Relaxed structures from a DFT study of gaseous WSCl2; name: dichlorosulfidotungsten

They can include metastable forms and fragments. An ion may have rearranged or come apart. Learned potentials proposed many of the starting structures.

The neutral form of WSCl2 (2 Cl, 1 S and 1 W atoms, triplet), relaxed in ωB97X-D3(BJ):
4
pbc="F F F"
W -0.009 -0.029 -0.01
S -0.626 -1.904 -0.687
Cl -0.85 1.83 -0.982
Cl 1.486 0.103 1.68

The cation of WSCl2 (2 Cl, 1 S and 1 W atoms, charge +1, doublet), relaxed in ωB97X-D3(BJ):
4
pbc="F F F"
W -0.054 -0.178 0.197
S 1.35 -0.893 -1.115
Cl 0.772 1.314 1.555
Cl -2.067 -0.244 -0.638

The anion of WSCl2 (2 Cl, 1 S and 1 W atoms, charge -1, doublet), relaxed in ωB97X-D3(BJ):
4
pbc="F F F"
W -0.01 -0.052 -0.047
S -0.297 -1.618 -1.444
Cl -1.793 1.019 0.939
Cl 2.099 0.65 0.552
